Relaxed structures: Fm-3m ScN(100) on I-42d CuAlS2(101)

9 cells of ScN(100) on 3 of CuAlS2(101), with [01-2] along [1-3-1]; the film is strained by +3.9% and −2.3% in the plane and −0.1% along its normal. The learned potential PET-MAD placed the film on the substrate, for up to three pairs of terminations. DFT then relaxed up to 6 Å on each side of the interface, with the rest of the substrate held and the rest of the film rigid, and the same atoms of each slab alone.

The strained slab of Fm-3m ScN(100) alone (90 N and 90 Sc atoms), relaxed in r2SCAN+rVV10:
180
Lattice="7.9158 5.8518 0 -7.9158 5.8518 0 0 0 33.6" pbc="T T F"
Sc -1.173 2.24 6.774
N 1.026 2.567 6.766
Sc 3.225 2.891 6.774
Sc -3.812 4.191 6.774
N -1.613 4.518 6.766
Sc 0.586 4.841 6.774
N 2.785 5.168 6.766
Sc 4.984 5.492 6.774
N 7.182 5.818 6.766
Sc -6.45 6.142 6.774
N -4.252 6.468 6.766
Sc -2.053 6.792 6.774
N 0.146 7.119 6.766
Sc 2.345 7.442 6.774
N 4.544 7.769 6.766
N -2.493 9.069 6.766
Sc -0.294 9.393 6.774
N 1.905 9.719 6.766
N -1.173 2.241 8.936
Sc 1.026 2.566 8.943
N 3.224 2.892 8.936
N -3.812 4.192 8.936
Sc -1.613 4.516 8.943
N 0.586 4.842 8.936
Sc 2.785 5.167 8.943
N 4.984 5.492 8.936
Sc 7.183 5.817 8.943
N -6.45 6.143 8.936
Sc -4.251 6.467 8.943
N -2.053 6.793 8.936
Sc 0.146 7.117 8.943
N 2.345 7.443 8.936
Sc 4.544 7.767 8.943
Sc -2.492 9.068 8.943
N -0.294 9.394 8.936
Sc 1.905 9.718 8.943
Sc -1.173 2.24 11.179
N 1.026 2.567 11.179
Sc 3.225 2.891 11.179
Sc -3.812 4.191 11.179
N -1.613 4.517 11.179
Sc 0.586 4.841 11.179
N 2.785 5.168 11.179
Sc 4.984 5.491 11.179
N 7.182 5.818 11.179
Sc -6.45 6.142 11.179
N -4.252 6.468 11.179
Sc -2.053 6.792 11.179
N 0.146 7.118 11.179
Sc 2.345 7.442 11.179
N 4.544 7.768 11.179
N -2.492 9.069 11.179
Sc -0.293 9.393 11.179
N 1.905 9.719 11.179
N -1.173 2.241 13.406
Sc 1.026 2.566 13.406
N 3.225 2.891 13.406
N -3.812 4.192 13.406
Sc -1.613 4.517 13.406
N 0.586 4.842 13.406
Sc 2.785 5.167 13.406
N 4.984 5.492 13.406
Sc 7.182 5.817 13.406
N -6.45 6.142 13.406
Sc -4.252 6.467 13.406
N -2.053 6.792 13.406
Sc 0.146 7.117 13.406
N 2.345 7.443 13.406
Sc 4.544 7.768 13.406
Sc -2.492 9.068 13.406
N -0.294 9.393 13.406
Sc 1.905 9.718 13.406
Sc -1.173 2.241 15.655
N 1.026 2.566 15.655
Sc 3.225 2.891 15.655
Sc -3.812 4.192 15.655
N -1.613 4.517 15.655
Sc 0.586 4.842 15.655
N 2.785 5.167 15.655
Sc 4.984 5.492 15.655
N 7.182 5.817 15.655
Sc -6.45 6.142 15.655
N -4.252 6.467 15.655
Sc -2.053 6.792 15.655
N 0.146 7.117 15.655
Sc 2.345 7.443 15.655
N 4.544 7.768 15.655
N -2.492 9.068 15.655
Sc -0.294 9.393 15.655
N 1.905 9.718 15.655
N -1.173 2.241 17.905
Sc 1.026 2.566 17.905
N 3.225 2.891 17.905
N -3.812 4.192 17.905
Sc -1.613 4.517 17.905
N 0.586 4.842 17.905
Sc 2.785 5.167 17.905
N 4.984 5.492 17.905
Sc 7.182 5.817 17.905
N -6.45 6.142 17.905
Sc -4.252 6.467 17.905
N -2.053 6.792 17.905
Sc 0.146 7.117 17.905
N 2.345 7.443 17.905
Sc 4.544 7.768 17.905
Sc -2.492 9.068 17.905
N -0.294 9.393 17.905
Sc 1.905 9.718 17.905
Sc -1.173 2.241 20.155
N 1.026 2.566 20.155
Sc 3.225 2.891 20.155
Sc -3.812 4.192 20.155
N -1.613 4.517 20.155
Sc 0.586 4.842 20.155
N 2.785 5.167 20.155
Sc 4.984 5.492 20.155
N 7.182 5.817 20.155
Sc -6.45 6.142 20.155
N -4.252 6.467 20.155
Sc -2.053 6.792 20.155
N 0.146 7.117 20.155
Sc 2.345 7.443 20.155
N 4.544 7.768 20.155
N -2.492 9.068 20.155
Sc -0.294 9.393 20.155
N 1.905 9.718 20.155
N -1.173 2.241 22.405
Sc 1.026 2.566 22.405
N 3.225 2.891 22.405
N -3.812 4.192 22.405
Sc -1.613 4.517 22.405
N 0.586 4.842 22.405
Sc 2.785 5.167 22.405
N 4.984 5.492 22.405
Sc 7.182 5.817 22.405
N -6.45 6.142 22.405
Sc -4.252 6.467 22.405
N -2.053 6.792 22.405
Sc 0.146 7.117 22.405
N 2.345 7.443 22.405
Sc 4.544 7.768 22.405
Sc -2.492 9.068 22.405
N -0.294 9.393 22.405
Sc 1.905 9.718 22.405
Sc -1.171 2.243 24.618
N 1.025 2.566 24.634
Sc 3.227 2.893 24.618
Sc -3.809 4.194 24.618
N -1.614 4.517 24.634
Sc 0.588 4.844 24.618
N 2.784 5.167 24.634
Sc 4.986 5.494 24.618
N 7.182 5.817 24.634
Sc -6.448 6.144 24.618
N -4.252 6.467 24.634
Sc -2.05 6.795 24.618
N 0.146 7.117 24.634
Sc 2.347 7.445 24.618
N 4.543 7.768 24.634
N -2.493 9.068 24.634
Sc -0.291 9.395 24.618
N 1.905 9.718 24.634
N -1.172 2.241 26.81
Sc 1.027 2.567 26.781
N 3.226 2.891 26.81
N -3.811 4.191 26.81
Sc -1.612 4.517 26.781
N 0.587 4.842 26.81
Sc 2.786 5.167 26.781
N 4.985 5.492 26.81
Sc 7.183 5.817 26.781
N -6.449 6.142 26.81
Sc -4.251 6.468 26.781
N -2.051 6.792 26.81
Sc 0.147 7.118 26.781
N 2.346 7.442 26.81
Sc 4.545 7.768 26.781
Sc -2.492 9.069 26.781
N -0.292 9.393 26.81
Sc 1.906 9.719 26.781

The interface (24 Al, 24 Cu, 90 N, 48 S and 90 Sc atoms), relaxed in r2SCAN+rVV10:
276
Lattice="7.9158 5.8518 0 -7.9158 5.8518 0 0 0 53.76" pbc="T T F"
S -1.652 3.98 6.872
S 3.625 3.98 6.872
S 0.986 9.832 6.872
Cu -0.097 2.683 7.481
Cu -2.736 8.535 7.481
Cu 2.542 8.535 7.481
Cu -5.603 5.254 8.11
Cu -0.326 5.254 8.11
Cu 4.951 5.254 8.11
S 1.429 1.525 8.41
S -1.209 7.377 8.41
S 4.068 7.377 8.41
Al -2.554 3.387 8.814
Al 2.724 3.387 8.814
Al 0.085 9.239 8.814
S -3.888 5.112 9.527
S 1.389 5.112 9.527
S 6.666 5.112 9.527
Al -0.009 1.062 10.109
Al -2.648 6.914 10.109
Al 2.629 6.914 10.109
S -1.331 2.801 10.667
S -3.969 8.653 10.667
S 1.308 8.653 10.667
Cu -5.279 4.571 11.27
Cu -0.001 4.571 11.27
Cu 5.276 4.571 11.27
S -6.631 6.326 11.865
S -1.354 6.326 11.865
S 3.923 6.326 11.865
Cu -2.639 2.234 12.454
Cu 2.639 2.234 12.454
Cu 0 8.086 12.454
S -3.958 4.01 13.074
S 1.319 4.01 13.074
S -1.319 9.862 13.074
Al -2.639 5.755 13.632
Al 2.639 5.755 13.632
Al 0 11.607 13.632
S -1.285 1.663 14.221
S -3.923 7.515 14.221
S 1.354 7.515 14.221
Al 0 3.424 14.809
Al -2.639 9.276 14.809
Al 2.639 9.276 14.809
S -6.597 5.169 15.367
S -1.319 5.169 15.367
S 3.958 5.169 15.367
Cu -5.277 6.945 15.987
Cu 0 6.945 15.987
Cu 5.277 6.945 15.987
S 1.285 2.853 16.576
S -1.354 8.705 16.576
S 3.923 8.705 16.576
Cu -2.639 4.614 17.164
Cu 2.639 4.614 17.164
Cu 0 10.466 17.164
S -3.958 6.39 17.784
S 1.319 6.39 17.784
S 6.597 6.39 17.784
Al 0 2.283 18.342
Al -2.639 8.134 18.342
Al 2.639 8.134 18.342
S -1.285 4.043 18.931
S 3.993 4.043 18.931
S 1.354 9.895 18.931
Al -5.292 5.818 19.485
Al 0.017 5.809 19.525
Al 5.277 5.799 19.49
S 1.353 1.726 20.062
S -1.294 7.547 20.082
S 3.97 7.557 20.089
Cu 2.743 3.443 20.805
Cu -2.624 3.496 20.778
Cu 0.08 9.289 20.809
S -4.059 5.245 21.248
S 6.548 5.226 21.211
S 1.401 5.291 21.219
Cu 0.08 1.047 21.834
Cu -2.521 6.888 21.898
Cu 2.704 7.118 21.986
S -1.108 2.925 22.397
S -3.87 8.592 22.582
S 1.255 8.701 22.726
Al 5.158 4.672 22.922
Al 0.155 4.736 23.013
Al -5.492 4.765 22.994
Al -3.129 2.607 23.224
S -1.213 6.342 23.744
S -6.663 6.5 23.745
S 4.043 6.465 23.794
S 1.767 4.201 24.407
S -3.806 4.341 24.364
S -1.152 10.224 24.354
Al 2.757 2.153 24.469
Al -0.303 8.216 24.591
N -4.821 7.603 26.297
N -0.382 8.066 26.486
Sc 0.768 1.339 26.82
Sc -4.415 5.119 26.819
Sc -0.041 5.784 26.846
Sc -2.681 7.818 26.815
Sc -0.946 10.526 26.844
N -1.346 1 26.919
Sc 2.593 4.037 26.862
N -6.608 4.897 26.937
Sc 4.345 6.537 26.872
Sc 1.8 8.432 26.937
Sc -1.803 3.265 26.95
N 0.312 3.57 27
N 4.757 4.274 26.958
N -2.238 5.55 26.965
N 2.167 6.216 26.973
N 3.92 8.739 27.009
N 0.879 1.323 29.036
Sc -6.629 4.915 29.044
N -2.682 7.826 28.98
N -1.81 3.254 29.113
Sc 0.414 3.578 29.088
N 2.595 3.888 29.082
Sc 4.803 4.243 29.058
N -4.444 5.265 29.067
Sc -2.251 5.57 29.063
N -0.045 5.905 29.068
Sc 2.15 6.198 29.096
N 4.37 6.522 29.108
Sc 6.546 6.847 29.096
Sc -4.884 7.503 29.15
Sc -0.468 8.15 29.116
N 1.692 8.461 29.074
Sc 3.939 8.78 29.119
N -0.915 10.393 29.073
Sc 0.83 1.311 31.327
Sc -1.792 3.28 31.322
N 0.393 3.596 31.338
Sc 2.6 3.934 31.321
N 4.797 4.236 31.337
Sc -4.436 5.211 31.314
N -2.239 5.557 31.335
Sc -0.045 5.862 31.312
N 2.162 6.19 31.332
Sc 4.357 6.509 31.319
N 6.574 6.837 31.318
N -4.868 7.5 31.281
Sc -2.675 7.826 31.336
N -0.49 8.146 31.28
Sc 1.725 8.482 31.327
N 3.903 8.806 31.336
Sc -0.917 10.428 31.311
N 1.28 10.75 31.335
N 0.84 1.32 33.549
N -1.799 3.27 33.549
Sc 0.4 3.595 33.549
N 2.599 3.921 33.549
Sc 4.798 4.246 33.549
N -4.438 5.221 33.549
Sc -2.239 5.546 33.549
N -0.04 5.871 33.549
Sc 2.159 6.196 33.549
N 4.358 6.521 33.549
Sc 6.557 6.846 33.549
Sc -4.877 7.497 33.549
N -2.679 7.822 33.549
Sc -0.48 8.147 33.549
N 1.719 8.472 33.549
Sc 3.918 8.797 33.549
N -0.92 10.422 33.549
Sc 1.279 10.748 33.549
Sc 0.84 1.32 35.799
Sc -1.799 3.27 35.799
N 0.4 3.595 35.799
Sc 2.599 3.921 35.799
N 4.798 4.246 35.799
Sc -4.438 5.221 35.799
N -2.239 5.546 35.799
Sc -0.04 5.871 35.799
N 2.159 6.196 35.799
Sc 4.358 6.521 35.799
N 6.557 6.846 35.799
N -4.877 7.497 35.799
Sc -2.679 7.822 35.799
N -0.48 8.147 35.799
Sc 1.719 8.472 35.799
N 3.918 8.797 35.799
Sc -0.92 10.422 35.799
N 1.279 10.748 35.799
N 0.84 1.32 38.049
N -1.799 3.27 38.049
Sc 0.4 3.595 38.049
N 2.599 3.921 38.049
Sc 4.798 4.246 38.049
N -4.438 5.221 38.049
Sc -2.239 5.546 38.049
N -0.04 5.871 38.049
Sc 2.159 6.196 38.049
N 4.358 6.521 38.049
Sc 6.557 6.846 38.049
Sc -4.877 7.497 38.049
N -2.679 7.822 38.049
Sc -0.48 8.147 38.049
N 1.719 8.472 38.049
Sc 3.918 8.797 38.049
N -0.92 10.422 38.049
Sc 1.279 10.748 38.049
Sc 0.84 1.32 40.299
Sc -1.799 3.27 40.299
N 0.4 3.595 40.299
Sc 2.599 3.921 40.299
N 4.798 4.246 40.299
Sc -4.438 5.221 40.299
N -2.239 5.546 40.299
Sc -0.04 5.871 40.299
N 2.159 6.196 40.299
Sc 4.358 6.521 40.299
N 6.557 6.846 40.299
N -4.877 7.497 40.299
Sc -2.679 7.822 40.299
N -0.48 8.147 40.299
Sc 1.719 8.472 40.299
N 3.918 8.797 40.299
Sc -0.92 10.422 40.299
N 1.279 10.748 40.299
N 0.84 1.32 42.548
N -1.799 3.27 42.548
Sc 0.4 3.595 42.548
N 2.599 3.921 42.548
Sc 4.798 4.246 42.548
N -4.438 5.221 42.548
Sc -2.239 5.546 42.548
N -0.04 5.871 42.548
Sc 2.159 6.196 42.548
N 4.358 6.521 42.548
Sc 6.557 6.846 42.548
Sc -4.877 7.497 42.548
N -2.679 7.822 42.548
Sc -0.48 8.147 42.548
N 1.719 8.472 42.548
Sc 3.918 8.797 42.548
N -0.92 10.422 42.548
Sc 1.279 10.748 42.548
Sc 0.842 1.322 44.761
Sc -1.797 3.272 44.761
N 0.399 3.595 44.777
Sc 2.601 3.923 44.761
N 4.797 4.245 44.777
Sc -4.435 5.223 44.761
N -2.239 5.546 44.777
Sc -0.038 5.873 44.761
N 2.158 6.196 44.777
Sc 4.36 6.524 44.761
N 6.556 6.846 44.777
N -4.878 7.497 44.777
Sc -2.676 7.824 44.761
N -0.48 8.147 44.777
Sc 1.721 8.474 44.761
N 3.917 8.797 44.777
Sc -0.917 10.425 44.761
N 1.279 10.748 44.777
Sc 0.401 3.596 46.925
Sc 4.798 4.246 46.925
Sc -2.238 5.546 46.925
Sc 2.16 6.197 46.925
Sc 6.557 6.847 46.925
Sc -4.877 7.497 46.925
Sc -0.479 8.147 46.925
Sc 3.919 8.797 46.925
Sc 1.28 10.748 46.925
N 0.841 1.32 46.953
N -1.798 3.27 46.953
N 2.6 3.92 46.953
N -4.436 5.221 46.953
N -0.039 5.871 46.953
N 4.359 6.521 46.953
N -2.677 7.822 46.953
N 1.72 8.472 46.953
N -0.918 10.422 46.953
